Relaxed point defects in Pr3NbO4Cl6 (P63/m)

Each is one defect in a periodic cell, named by the atoms that it adds and removes. Nearby atoms may have rearranged, and its site needn't be the most stable one. Unless it was free, the lattice is the bulk crystal's, which may come from another functional.

Pr in place of one Nb atom (Cl36Nb5O24Pr19, charge -2), loosely relaxed in r2SCAN:
84
Lattice="0 0 11.9356 12.83 0 0 6.415 11.1111 0" pbc="T T T"
O 13.639 5.406 0.891
Cl 7.64 0.973 1.009
Pr 4.257 1.204 1.011
Pr 9.506 3.188 1.002
O 6.463 3.762 0.99
Cl 3.396 4.062 1.003
Cl 8.264 6.137 0.961
Pr 5.356 6.724 0.971
Pr 12.941 7.546 0.995
O 14.374 9.26 1.002
Cl 17.296 9.597 0.986
Cl 8.818 10.04 0.96
Cl 12.508 2.658 1.054
O 10.695 7.742 1.084
Cl 15.985 7.033 2.913
Pr 9.579 8.006 2.936
Cl 11.678 10.249 2.925
Cl 10.393 1.194 3.021
Cl 2.245 1.617 3.019
O 5.245 2.179 2.957
O 8.266 3.399 3.047
Nb 6.397 3.694 2.962
Pr 13.795 4.587 2.999
Cl 10.806 4.885 2.983
O 5.709 5.478 2.965
Pr 15.119 10.001 2.967
Cl 6.657 8.347 3.057
O 12.928 6.853 3.161
O 14.006 8.892 4.771
Pr 4.365 1.263 4.944
Cl 7.585 0.809 4.995
Cl 12.563 2.742 4.984
Pr 9.605 3.129 5.002
O 6.302 3.763 4.972
Cl 3.292 4.144 4.951
Cl 8.317 6.134 4.978
Pr 5.312 6.625 4.978
Nb 12.832 7.389 4.977
O 10.944 7.712 4.98
Cl 8.909 10.049 4.953
Cl 16.998 9.453 5.094
O 13.529 5.615 5.264
O 5.198 2.217 6.938
O 8.272 3.444 6.93
Pr 9.582 8.017 6.896
Cl 6.678 8.364 6.935
Cl 11.622 10.36 6.927
Cl 10.29 1.177 6.962
Cl 2.267 1.574 6.989
Nb 6.393 3.704 6.951
Pr 13.95 4.285 7.038
Cl 10.912 4.938 6.971
O 5.726 5.482 7.021
Cl 15.973 6.905 6.997
O 13.086 7.734 6.963
Pr 14.681 9.608 6.96
O 10.925 7.678 8.665
Cl 17.016 9.514 8.847
Cl 7.589 0.769 8.913
Cl 12.509 2.68 8.933
Pr 9.524 3.155 8.92
O 6.383 3.588 8.946
Cl 8.324 6.132 8.932
Nb 12.814 7.397 8.949
Pr 4.421 1.275 8.965
Cl 3.336 4.119 8.999
O 13.528 5.623 8.955
Pr 5.317 6.778 8.965
Cl 8.981 9.987 8.967
O 14.041 8.861 9.153
O 12.269 7.387 10.762
Cl 10.372 1.215 10.92
Cl 2.228 1.563 10.894
O 8.267 3.411 10.912
Nb 6.387 3.698 10.936
Cl 10.867 4.832 10.941
O 5.68 5.469 10.898
Pr 9.886 7.912 10.911
Cl 6.706 8.338 10.878
O 5.209 2.206 10.993
Pr 13.899 4.257 10.992
Cl 15.906 7.044 11.002
Pr 15.108 10.006 10.973
Cl 11.688 10.349 11.012

Pr in place of one Nb atom (Cl36Nb5O24Pr19, charge -1, atomic moments summing to 0.8 μB), loosely relaxed in r2SCAN:
84
Lattice="0 0 11.9356 12.83 0 0 6.415 11.1111 0" pbc="T T T"
O 13.615 5.584 0.863
Cl 7.64 0.933 1.005
Pr 4.402 1.258 1.014
Pr 9.469 3.191 0.997
O 6.458 3.656 0.984
Cl 3.374 4.112 1.033
Cl 8.275 6.078 0.973
Pr 5.328 6.726 0.973
Pr 12.853 7.706 0.981
O 10.515 7.965 1.037
O 14.427 9.228 0.994
Cl 17.337 9.577 1.018
Cl 9.01 9.864 0.99
Cl 12.537 2.775 1.094
Cl 2.296 1.498 2.909
Nb 6.408 3.69 2.942
O 5.705 5.466 2.931
Cl 15.953 7.024 2.947
Cl 11.73 10.206 2.943
Cl 10.408 1.202 2.989
O 5.271 2.167 3.019
Pr 13.782 4.721 2.957
Cl 10.763 4.966 2.958
Pr 15.141 10.002 2.984
O 8.272 3.399 3.071
O 12.79 6.967 3.143
Pr 9.538 7.87 3.112
Cl 6.682 8.296 3.078
O 14.022 8.907 4.79
Pr 4.306 1.226 4.941
Cl 12.606 2.801 4.899
Cl 3.245 4.104 4.914
Cl 8.864 10.01 4.922
Cl 7.621 0.809 5.021
Pr 9.641 3.1 5.01
O 6.282 3.841 4.968
Pr 5.297 6.538 4.988
Nb 12.823 7.434 4.999
Cl 8.31 6.089 5.055
O 10.914 7.706 5.057
Cl 17.003 9.437 5.087
O 13.547 5.687 5.234
Cl 10.387 1.169 6.95
O 5.188 2.21 6.91
O 8.281 3.401 6.937
Nb 6.399 3.68 6.917
Pr 9.519 8.05 6.909
Cl 6.636 8.339 6.923
Cl 11.58 10.364 6.942
Cl 2.231 1.559 6.982
Pr 13.941 4.297 7.018
Cl 10.944 4.899 6.978
O 5.712 5.451 7.049
Cl 15.961 6.882 7
O 13.082 7.778 6.983
Pr 14.714 9.612 6.978
O 10.91 7.669 8.624
Cl 17.048 9.512 8.845
Cl 7.645 0.755 8.908
Pr 9.585 3.101 8.913
O 6.346 3.564 8.934
Cl 8.303 6.1 8.89
Pr 4.393 1.298 8.957
Cl 12.566 2.702 8.98
Cl 3.302 4.101 9.006
O 13.532 5.656 8.956
Pr 5.303 6.762 8.966
Nb 12.814 7.415 8.96
Cl 8.92 9.981 8.983
O 14.058 8.85 9.191
Pr 9.805 7.842 10.721
O 12.187 7.384 10.759
O 8.278 3.397 10.884
Nb 6.402 3.693 10.885
Cl 10.848 4.847 10.943
O 5.702 5.463 10.915
Cl 6.734 8.321 10.896
Cl 10.425 1.219 10.97
Cl 2.26 1.535 10.998
O 5.215 2.209 10.962
Pr 13.911 4.32 11.023
Cl 15.934 7.043 10.98
Pr 15.175 10.006 10.971
Cl 11.686 10.341 10.976

Nb in place of one O atom (Cl36Nb7O23Pr18, charge +1), loosely relaxed in r2SCAN:
84
Lattice="0 0 11.9356 12.83 0 0 6.415 11.1111 0" pbc="T T T"
Cl 12.539 2.747 0.878
Pr 5.561 7.173 0.942
O 11.006 7.765 0.853
Cl 17.149 9.724 0.933
Cl 7.723 0.798 0.993
Pr 9.627 3.05 1.015
Cl 2.877 3.873 0.973
Nb 5.328 3.981 0.971
Cl 8.406 6.239 1.039
Nb 12.872 7.457 1.025
O 14.1 8.908 0.997
Pr 4.127 0.952 1.061
Cl 8.786 9.784 1.059
O 13.493 5.678 1.164
O 5.223 2.465 2.615
O 5.734 5.485 2.584
Cl 16.007 7.077 2.836
Cl 10.493 1.083 3.044
O 8.494 3.289 3.027
Pr 13.759 4.21 3.025
Cl 10.939 4.885 3.026
O 12.525 7.511 2.989
Pr 9.921 7.903 2.987
Pr 15.078 9.922 2.96
Cl 2.234 1.497 3.146
Nb 6.668 3.83 3.131
Cl 6.716 8.451 3.147
Cl 11.692 10.398 3.058
Cl 8.154 5.854 4.716
Cl 3.286 4.208 4.827
O 14.081 8.833 4.799
Pr 4.535 1.506 4.946
Pr 5.25 6.795 4.869
Cl 8.982 9.842 4.946
Cl 7.698 0.728 4.984
Pr 9.678 3.023 5.042
O 6.164 3.271 5.01
O 13.512 5.647 4.96
Nb 12.834 7.403 4.979
Cl 12.568 2.654 5.107
O 10.932 7.567 5.106
Cl 17.021 9.496 5.065
O 5.688 5.43 6.725
Cl 2.303 1.617 6.884
Cl 10.951 4.974 6.922
O 13.037 7.695 6.948
Pr 14.788 9.649 6.911
Cl 11.658 10.396 6.944
O 8.283 3.409 6.993
Nb 6.394 3.683 6.954
Pr 14.007 4.35 6.956
Cl 15.958 6.864 6.972
Pr 9.601 8.006 6.963
Cl 6.68 8.215 6.955
Cl 10.245 1.069 7.099
O 5.17 2.251 7.168
O 13.525 5.728 8.786
Pr 9.739 3.176 8.923
O 6.196 4.142 8.916
Cl 8.427 6.12 8.924
Pr 5.405 6.402 8.941
O 10.99 7.734 8.932
Cl 16.925 9.428 8.871
Cl 8.902 9.971 8.882
Pr 4.214 1.185 9.015
Cl 12.637 2.816 8.975
Nb 12.857 7.502 8.955
Cl 3.217 4.075 9.111
O 13.955 9.061 9.061
Cl 7.291 1.173 9.296
Cl 6.736 8.377 10.638
Cl 10.392 1.111 10.811
Nb 6.636 3.481 10.757
Cl 2.208 1.375 10.945
O 8.519 3.427 10.929
Pr 13.745 4.712 10.918
Cl 10.895 5.046 10.944
O 13.014 7.206 10.934
Pr 9.633 7.971 10.9
Pr 15.028 9.934 10.948
Cl 16.092 6.954 10.996
Cl 11.593 10.263 10.963
O 5.869 5.316 11.327
O 5.177 2.312 11.389

Nb in place of one O atom (Cl36Nb7O23Pr18, charge +3), loosely relaxed in r2SCAN:
84
Lattice="0 0 11.9356 12.83 0 0 6.415 11.1111 0" pbc="T T T"
Pr 4.049 0.859 0.918
Nb 5.339 3.879 0.939
Cl 2.96 3.995 0.928
Cl 7.79 0.843 1.037
Cl 12.688 2.76 0.963
Pr 9.883 2.948 0.995
Cl 8.359 6.215 0.983
Pr 5.544 7.191 1.049
Nb 12.871 7.48 0.969
O 10.992 7.792 0.983
O 14.09 8.938 0.979
Cl 8.694 9.771 1.009
O 13.519 5.697 1.064
Cl 17.168 9.73 1.061
O 5.179 2.324 2.431
O 5.79 5.159 2.48
O 8.487 3.444 2.867
Cl 16.078 6.952 2.944
Cl 2.171 1.504 2.965
Cl 10.953 4.981 2.958
O 12.861 7.407 2.996
Pr 9.737 7.918 3.006
Pr 15.04 9.902 2.984
Cl 11.556 10.305 2.981
Pr 13.818 4.535 3.062
Cl 10.429 1.137 3.17
Nb 6.667 3.393 3.184
Cl 6.728 8.278 3.281
Cl 7.266 1.231 4.602
Cl 3.259 4.056 4.864
O 13.974 9.085 4.884
Pr 4.114 1.127 4.971
Cl 12.613 2.778 5.008
Pr 9.734 3.227 5.016
O 6.222 4.155 4.962
Cl 8.459 6.09 4.992
Pr 5.371 6.445 5.019
Nb 12.856 7.52 4.952
O 10.982 7.735 5.033
Cl 8.851 9.934 5.002
O 13.525 5.74 5.094
Cl 16.95 9.439 5.06
O 5.186 2.232 6.74
Cl 10.277 1.113 6.826
Nb 6.385 3.678 6.915
Cl 15.929 6.886 6.916
O 8.264 3.401 6.954
Pr 14.011 4.335 6.96
Cl 10.934 4.968 7.023
O 13.005 7.768 6.974
Pr 9.623 8.022 6.964
Cl 6.678 8.175 6.991
Pr 14.794 9.674 7.02
Cl 11.604 10.405 7.002
Cl 2.278 1.586 7.083
O 5.656 5.408 7.159
O 13.507 5.717 8.79
Cl 12.628 2.766 8.948
Pr 9.757 2.995 8.883
O 6.07 3.333 8.903
Nb 12.813 7.464 8.913
O 10.904 7.602 8.923
Cl 17.011 9.478 8.861
Cl 7.69 0.79 8.965
Pr 4.524 1.475 8.959
Pr 5.15 6.758 9.002
Cl 8.909 9.852 8.963
Cl 3.26 4.245 9.109
O 14.04 8.903 9.138
Cl 8.073 5.739 9.252
Nb 6.772 3.839 10.667
Cl 10.55 1.062 10.845
Cl 2.34 1.492 10.774
Cl 6.689 8.383 10.753
Pr 13.725 4.672 10.893
Cl 10.858 4.919 10.927
O 12.849 7.191 10.935
Pr 9.682 7.922 10.932
Cl 11.673 10.313 10.881
O 8.484 3.248 11.027
Pr 15.069 9.949 10.968
Cl 16.012 7.076 11.117
O 5.375 2.456 11.354
O 5.693 5.381 11.367

Nb in place of one O atom (Cl36Nb7O23Pr18, charge +5), loosely relaxed in r2SCAN:
84
Lattice="0 0 11.9356 12.83 0 0 6.415 11.1111 0" pbc="T T T"
Cl 7.447 0.91 0.994
Pr 4.395 1.217 0.995
Cl 12.197 3.012 0.993
Pr 9.171 3.116 0.994
O 6.735 3.922 0.994
Cl 3.404 4.036 0.996
O 13.616 5.294 0.995
Nb 11.66 5.71 0.981
Cl 9.057 6.351 0.982
Pr 5.221 6.826 0.995
Nb 13.591 7.364 0.99
O 13.938 9.207 0.992
Cl 16.972 9.542 1.001
Cl 9.126 9.895 1.002
O 12.19 7.228 2.409
Cl 15.52 6.98 2.724
Cl 10.306 1.177 2.927
Cl 2.251 1.448 2.944
O 5.254 2.293 2.946
O 5.595 5.576 2.934
Cl 6.74 8.38 2.894
Nb 6.375 3.812 2.997
Pr 14.934 10.096 2.991
O 8.246 3.453 3.131
Pr 14.084 4.049 3.084
Cl 11.689 10.329 3.05
Cl 10.918 4.849 3.201
Pr 9.638 8.208 3.181
O 13.487 5.609 4.811
O 13.915 8.788 4.756
Cl 16.906 9.409 4.912
Cl 7.566 0.785 5.05
Pr 4.413 1.296 4.989
Cl 12.613 2.626 5.035
Pr 9.594 2.978 5.03
O 6.311 3.88 4.975
Cl 3.31 4.154 4.996
Cl 8.344 6.265 4.96
Pr 5.415 6.742 4.998
O 10.96 7.703 5.032
Nb 12.799 7.338 5.061
Cl 8.87 10.064 5.057
Cl 10.309 0.968 6.961
Cl 2.319 1.658 6.96
O 5.292 2.244 6.961
O 8.29 3.403 6.963
Nb 6.428 3.767 6.955
Pr 13.892 4.352 6.967
Cl 10.948 4.904 6.964
O 5.78 5.575 6.964
Cl 15.928 6.938 6.962
O 13.003 7.371 6.982
Pr 9.522 8.041 6.962
Cl 6.628 8.484 6.961
Pr 14.848 9.714 6.967
Cl 11.691 10.264 6.964
Cl 7.565 0.783 8.88
Pr 4.415 1.301 8.935
Cl 12.617 2.62 8.89
Pr 9.594 2.972 8.893
O 6.308 3.876 8.948
Cl 3.311 4.153 8.93
Pr 5.411 6.742 8.927
Nb 12.791 7.336 8.915
O 10.952 7.708 8.9
Cl 8.858 10.076 8.854
Cl 8.338 6.271 8.968
Cl 16.908 9.412 9.012
O 13.49 5.604 9.12
O 13.915 8.787 9.186
Cl 10.92 4.84 10.706
Pr 9.613 8.231 10.738
O 8.248 3.451 10.793
Pr 14.087 4.043 10.843
Nb 6.376 3.812 10.915
Pr 14.943 10.097 10.94
Cl 11.679 10.329 10.875
Cl 10.311 1.176 11
Cl 2.253 1.444 10.982
O 5.254 2.293 10.981
O 5.601 5.578 10.992
Cl 6.727 8.394 11.028
Cl 15.534 6.978 11.199
O 12.225 7.213 11.47

Nb in place of one O atom (Cl36Nb7O23Pr18, charge +7), loosely relaxed in r2SCAN:
84
Lattice="0 0 11.9356 12.83 0 0 6.415 11.1111 0" pbc="T T T"
O 13.511 5.664 0.784
Pr 5.921 7.737 0.78
Cl 8.441 6.303 0.859
Nb 12.933 7.464 0.942
Cl 8.654 9.756 0.892
Pr 4.013 0.944 0.989
Cl 2.7 3.671 1.03
O 14.153 8.93 0.962
Cl 7.673 0.935 1.078
Cl 12.612 2.657 1.105
Pr 9.871 2.919 1.05
Cl 17.132 9.891 1.11
O 11.087 7.832 1.173
Nb 4.918 4.358 1.343
Cl 3.737 6.416 2.342
O 5.138 2.638 2.477
O 6.18 4.982 2.608
Cl 10.864 5.043 2.898
Pr 14.93 9.993 2.946
Cl 2.158 1.329 2.993
O 8.491 3.407 3.008
Pr 13.673 4.722 3.024
O 13.197 7.198 2.969
Pr 9.636 7.962 3.006
Cl 11.533 10.362 2.95
Cl 10.352 1.155 3.248
Cl 6.752 8.288 3.289
Nb 6.744 3.228 3.472
Cl 7.161 1.106 4.658
Cl 3.284 4.086 4.774
O 13.913 9.129 4.848
Cl 16.888 9.131 4.803
Cl 12.657 2.831 4.948
Nb 12.886 7.521 4.937
O 11.022 7.726 4.911
Pr 4.014 1.103 5.003
Cl 8.453 6.083 5.019
Pr 5.443 6.446 5.02
Cl 8.826 9.919 5.026
Pr 9.874 3.3 5.096
O 6.378 4.004 5.093
O 13.512 5.73 5.135
Cl 10.256 1.066 6.707
O 5.174 2.255 6.786
Cl 15.901 6.856 6.829
Pr 9.703 8.02 6.894
Cl 6.689 8.217 6.884
Cl 11.654 10.375 6.891
Cl 2.161 1.564 6.994
O 8.239 3.374 7.024
Pr 14.008 4.374 6.964
O 13.017 7.716 6.951
Pr 14.79 9.658 6.986
Cl 10.926 4.977 7.125
O 5.648 5.361 7.146
Nb 6.384 3.636 7.161
Cl 17.017 9.644 8.746
Pr 4.282 1.228 8.77
Cl 12.582 2.593 8.794
Pr 5.057 6.986 8.788
O 10.922 7.582 8.826
Cl 7.725 0.729 8.889
Pr 9.756 2.857 8.861
Nb 12.834 7.417 8.907
Cl 9.086 9.945 8.896
O 13.503 5.659 8.952
O 6.061 3.114 9.122
Cl 3.303 4.203 9.145
O 14.101 8.829 9.096
Cl 7.748 5.64 9.349
Cl 6.811 8.536 10.356
Nb 6.623 3.868 10.744
Cl 2.293 1.489 10.782
Pr 13.65 4.229 10.828
Cl 10.502 1.091 10.901
Cl 10.801 4.791 10.865
O 12.532 7.549 10.923
Pr 15.057 9.943 10.923
Cl 11.735 10.572 10.911
Pr 10.062 8.008 10.96
O 8.258 3.22 11.11
Cl 16.232 7.207 11.067
O 5.724 5.378 11.837
O 5.397 2.911 11.925

Nb in place of one O atom (Cl36Nb7O23Pr18, charge -1), loosely relaxed in r2SCAN:
84
Lattice="0 0 11.9356 12.83 0 0 6.415 11.1111 0" pbc="T T T"
Cl 7.775 0.729 0.996
Pr 4.089 1.044 0.988
Cl 12.573 2.693 0.99
Pr 9.679 2.967 0.992
Nb 5.371 3.931 0.997
Cl 2.864 4.025 0.992
O 13.382 5.686 0.992
Cl 8.374 6.352 0.995
Pr 5.503 7.075 1.001
Nb 12.802 7.492 1.006
O 10.928 7.857 0.995
O 14.087 8.896 0.993
Cl 17.126 9.647 0.997
Cl 8.699 9.891 0.994
O 5.185 2.366 2.65
O 5.703 5.399 2.701
Cl 15.952 6.995 2.888
O 8.6 3.273 2.995
Nb 6.72 3.659 3.021
Pr 13.742 4.46 2.995
Cl 10.919 4.977 2.977
O 12.737 7.438 2.992
Pr 9.687 8.02 3.008
Pr 15.032 9.866 2.986
Cl 11.602 10.363 2.982
Cl 10.495 1 3.106
Cl 2.18 1.568 3.075
Cl 6.708 8.37 3.223
Cl 3.196 4.207 4.838
Cl 7.57 0.875 4.871
Pr 4.475 1.515 4.856
Cl 8.325 5.99 4.876
Pr 5.32 6.42 4.889
O 13.974 8.953 4.878
Cl 12.599 2.743 5.043
Pr 9.72 3.063 5.006
O 6.059 3.732 5.008
O 13.458 5.694 5.005
Nb 12.778 7.469 4.985
O 10.888 7.688 5.039
Cl 8.937 10.004 4.996
Cl 16.945 9.369 5.063
O 5.295 2.134 6.942
Cl 10.295 1.019 6.959
Cl 2.373 1.755 6.968
O 8.321 3.386 6.961
Nb 6.424 3.671 6.961
Pr 13.962 4.452 6.963
Cl 10.932 4.985 6.964
O 5.706 5.45 6.986
Cl 15.901 6.839 6.956
O 12.964 7.606 6.965
Pr 9.541 8.048 6.963
Cl 6.683 8.193 6.96
Pr 14.749 9.725 6.963
Cl 11.671 10.352 6.965
Cl 12.598 2.743 8.882
Pr 9.72 3.059 8.915
O 6.056 3.655 8.917
O 13.458 5.694 8.918
O 10.885 7.681 8.886
Cl 16.954 9.359 8.863
Cl 8.928 9.989 8.929
Cl 7.589 0.853 9.036
Pr 5.302 6.472 9.044
Nb 12.776 7.467 8.96
O 13.982 8.944 9.048
Pr 4.503 1.543 9.058
Cl 3.204 4.225 9.086
Cl 8.303 5.978 9.064
Cl 6.706 8.383 10.719
Cl 10.496 0.995 10.816
Cl 2.194 1.57 10.831
O 8.599 3.268 10.924
Nb 6.725 3.681 10.898
Pr 13.742 4.463 10.928
Cl 10.916 4.975 10.944
O 12.731 7.436 10.938
Pr 9.687 8.017 10.917
Pr 15.031 9.866 10.942
Cl 11.602 10.366 10.929
Cl 15.947 6.999 11.049
O 5.702 5.409 11.222
O 5.195 2.375 11.28

Nb in place of one O atom (Cl36Nb7O23Pr18, charge +2, atomic moments summing to 0.7 μB), loosely relaxed in r2SCAN:
84
Lattice="0 0 11.9356 12.83 0 0 6.415 11.1111 0" pbc="T T T"
O 11.006 7.769 0.844
Cl 12.633 2.705 0.891
Cl 17.145 9.734 0.941
Cl 7.764 0.83 0.966
Pr 9.814 2.97 0.99
Cl 2.9 3.85 0.977
Nb 5.321 4.006 0.976
Cl 8.399 6.237 1.049
Pr 5.553 7.184 0.958
Nb 12.87 7.457 1.033
O 14.092 8.913 0.996
Pr 4.091 0.961 1.053
Cl 8.767 9.79 1.064
O 13.501 5.675 1.157
O 5.261 2.503 2.594
O 5.737 5.444 2.594
Cl 15.994 7.069 2.83
O 8.48 3.255 2.912
Pr 13.787 4.247 3.039
Cl 10.947 4.847 3.013
O 12.512 7.507 2.987
Pr 9.924 7.912 2.976
Pr 15.054 9.929 2.959
Cl 11.696 10.424 3.037
Cl 10.528 1.071 3.071
Cl 2.236 1.506 3.156
Nb 6.723 3.825 3.186
Cl 6.709 8.421 3.177
Cl 8.128 5.753 4.68
Cl 3.275 4.215 4.839
O 14.057 8.849 4.795
Pr 4.513 1.497 4.948
Pr 5.208 6.788 4.89
Cl 8.99 9.848 4.938
Cl 7.692 0.765 4.973
Pr 9.695 3.013 5.038
O 6.105 3.315 5.002
O 13.503 5.661 4.968
Nb 12.817 7.413 4.992
Cl 12.575 2.664 5.1
O 10.91 7.551 5.1
Cl 17.002 9.495 5.067
O 5.677 5.431 6.746
Cl 2.294 1.609 6.874
Cl 10.937 4.961 6.915
O 13.018 7.711 6.95
Cl 6.688 8.202 6.944
Pr 14.772 9.653 6.908
Cl 11.65 10.402 6.942
O 8.267 3.406 6.987
Nb 6.385 3.689 6.967
Pr 14.003 4.355 6.958
Cl 15.94 6.869 6.983
Pr 9.609 8.018 6.971
Cl 10.258 1.101 7.096
O 5.182 2.245 7.159
O 13.516 5.739 8.781
Pr 9.744 3.195 8.919
O 6.178 4.134 8.926
Cl 8.428 6.098 8.939
Pr 5.389 6.423 8.938
O 10.979 7.734 8.946
Cl 16.921 9.429 8.865
Cl 8.88 9.969 8.884
Pr 4.186 1.177 8.997
Cl 12.637 2.826 8.974
Nb 12.848 7.511 8.967
Cl 3.213 4.074 9.098
O 13.944 9.075 9.061
Cl 7.301 1.204 9.305
Cl 6.713 8.365 10.649
Nb 6.665 3.455 10.727
Cl 10.43 1.113 10.771
Cl 2.194 1.375 10.931
Pr 13.771 4.73 10.905
O 13.017 7.208 10.934
Pr 9.617 7.976 10.908
Pr 15.026 9.927 10.946
O 8.509 3.433 11.018
Cl 10.914 5.009 10.969
Cl 16.099 6.943 11.004
Cl 11.58 10.292 10.962
O 5.898 5.275 11.342
O 5.162 2.361 11.395

Nb in place of one O atom (Cl36Nb7O23Pr18, charge +4, atomic moments summing to 0.9 μB), loosely relaxed in r2SCAN:
84
Lattice="0 0 11.9356 12.83 0 0 6.415 11.1111 0" pbc="T T T"
Cl 12.159 3.024 0.893
Nb 11.565 5.691 0.867
Cl 8.953 6.279 0.943
Cl 7.431 0.902 1
Pr 4.378 1.212 1.003
Pr 9.151 3.122 0.999
O 6.704 3.911 0.995
Cl 3.415 4.05 1.011
O 13.645 5.32 1.037
Pr 5.227 6.823 0.99
Nb 13.56 7.333 0.997
O 13.97 9.188 0.991
Cl 16.992 9.532 1.039
Cl 9.17 9.839 1.014
O 11.955 7.372 2.132
Cl 15.439 7 2.745
Cl 10.283 1.184 2.918
Cl 2.222 1.472 2.917
O 5.559 5.573 2.929
Cl 6.787 8.322 2.879
O 5.242 2.287 2.963
Nb 6.352 3.814 2.984
Pr 14.906 10.073 3.018
O 8.226 3.467 3.134
Pr 14.012 4.093 3.088
Pr 9.778 8.083 3.138
Cl 11.729 10.338 3.066
Cl 10.952 4.868 3.187
O 13.946 8.808 4.845
O 13.485 5.619 4.882
Cl 16.926 9.4 4.887
Pr 4.367 1.276 4.984
Cl 12.596 2.609 5.039
Pr 9.604 3.001 5.019
O 6.298 3.94 4.971
Cl 3.276 4.128 4.987
Cl 8.391 6.253 4.987
Pr 5.46 6.737 5
Cl 8.92 10.022 4.971
Cl 7.563 0.806 5.062
O 11.036 7.687 5.064
Nb 12.868 7.35 5.306
Cl 10.311 0.967 6.949
O 5.265 2.257 6.943
Nb 6.418 3.768 6.937
Cl 15.981 6.94 6.945
Cl 6.647 8.509 6.937
Cl 2.294 1.613 6.966
O 8.276 3.393 6.954
Pr 13.888 4.327 7
Cl 10.948 4.876 6.956
O 5.804 5.587 6.985
Pr 9.559 8.079 6.951
Pr 14.847 9.679 7.012
Cl 11.668 10.292 6.967
O 13.068 7.419 7.137
Cl 7.555 0.775 8.892
Pr 4.397 1.31 8.934
Cl 12.616 2.615 8.929
Pr 9.587 2.944 8.882
O 6.299 3.851 8.942
Cl 3.309 4.131 8.94
Cl 8.31 6.307 8.911
Pr 5.409 6.777 8.929
O 10.989 7.722 8.876
Cl 8.858 10.069 8.884
Cl 16.946 9.433 9.025
O 13.522 5.597 9.08
Nb 12.805 7.34 9.234
O 13.967 8.807 9.193
Cl 10.818 4.911 10.553
Pr 9.594 8.177 10.723
O 8.224 3.418 10.795
Nb 6.362 3.801 10.896
Pr 14.079 4.105 10.888
Cl 11.667 10.32 10.868
Cl 10.295 1.163 11.004
Cl 2.244 1.467 11.006
O 5.237 2.283 10.985
O 5.627 5.586 10.979
Cl 6.729 8.413 11.028
Pr 14.959 10.078 10.972
Cl 15.597 6.977 11.181
O 12.417 7.228 11.243

Nb in place of one O atom (Cl36Nb7O23Pr18, charge +6, atomic moments summing to 0.9 μB), loosely relaxed in r2SCAN:
84
Lattice="0 0 11.9356 12.83 0 0 6.415 11.1111 0" pbc="T T T"
O 13.506 5.653 0.77
Pr 5.906 7.699 0.816
Cl 8.434 6.311 0.896
Nb 12.93 7.454 0.926
Cl 8.66 9.755 0.908
Pr 4.005 0.971 0.996
Pr 9.862 2.912 1.031
Cl 2.735 3.649 1.023
O 14.155 8.916 0.957
Cl 7.703 0.912 1.05
Cl 12.62 2.646 1.093
Cl 17.128 9.884 1.094
O 11.084 7.816 1.169
Nb 4.934 4.373 1.403
Cl 16.499 6.448 2.326
O 5.099 2.585 2.538
O 6.06 5.106 2.821
O 8.48 3.42 2.926
Cl 10.879 5.025 2.9
Pr 14.915 10.02 2.939
Cl 11.557 10.361 2.937
Cl 2.151 1.324 3.032
Pr 13.685 4.707 3.009
O 13.194 7.192 2.96
Pr 9.633 7.964 3.001
Cl 10.377 1.15 3.228
Cl 6.75 8.335 3.316
Nb 6.719 3.305 3.393
Cl 7.23 1.162 4.636
Cl 3.28 4.098 4.778
O 13.913 9.119 4.842
Cl 16.877 9.169 4.816
Nb 12.894 7.507 4.919
O 11.029 7.706 4.895
Pr 4.104 1.139 4.964
Cl 12.627 2.838 4.956
Cl 8.455 6.073 4.995
Pr 5.445 6.392 4.985
Cl 8.885 9.929 5.03
Pr 9.812 3.27 5.069
O 6.373 3.982 5.111
O 13.532 5.723 5.122
Cl 10.249 1.079 6.738
O 5.169 2.244 6.812
Cl 15.902 6.863 6.848
O 12.995 7.692 6.943
Pr 9.716 7.986 6.887
Cl 6.712 8.215 6.863
Cl 11.679 10.376 6.893
Cl 2.188 1.565 6.966
O 8.249 3.379 7.037
Pr 14.01 4.371 6.956
Pr 14.785 9.679 6.978
Nb 6.387 3.642 7.127
Cl 10.916 4.973 7.089
O 5.645 5.368 7.157
Cl 17.016 9.636 8.74
Pr 4.301 1.243 8.794
Cl 12.566 2.608 8.779
Pr 5.113 6.988 8.795
O 10.919 7.562 8.832
Cl 7.711 0.738 8.906
Pr 9.715 2.91 8.883
Nb 12.834 7.413 8.894
Cl 9.089 9.924 8.88
O 13.503 5.656 8.953
O 6.065 3.163 9.118
Cl 3.285 4.171 9.128
O 14.094 8.831 9.082
Cl 7.783 5.642 9.375
Cl 6.799 8.555 10.41
Cl 2.266 1.464 10.766
Nb 6.588 3.841 10.793
Pr 13.677 4.208 10.824
Cl 10.499 1.084 10.873
Cl 10.824 4.803 10.88
O 12.534 7.557 10.916
Pr 15.053 9.937 10.917
Cl 11.713 10.563 10.927
Cl 16.241 7.205 11.036
Pr 10.048 7.993 10.961
O 8.261 3.231 11.115
O 5.389 2.852 11.908
O 5.741 5.365 11.866
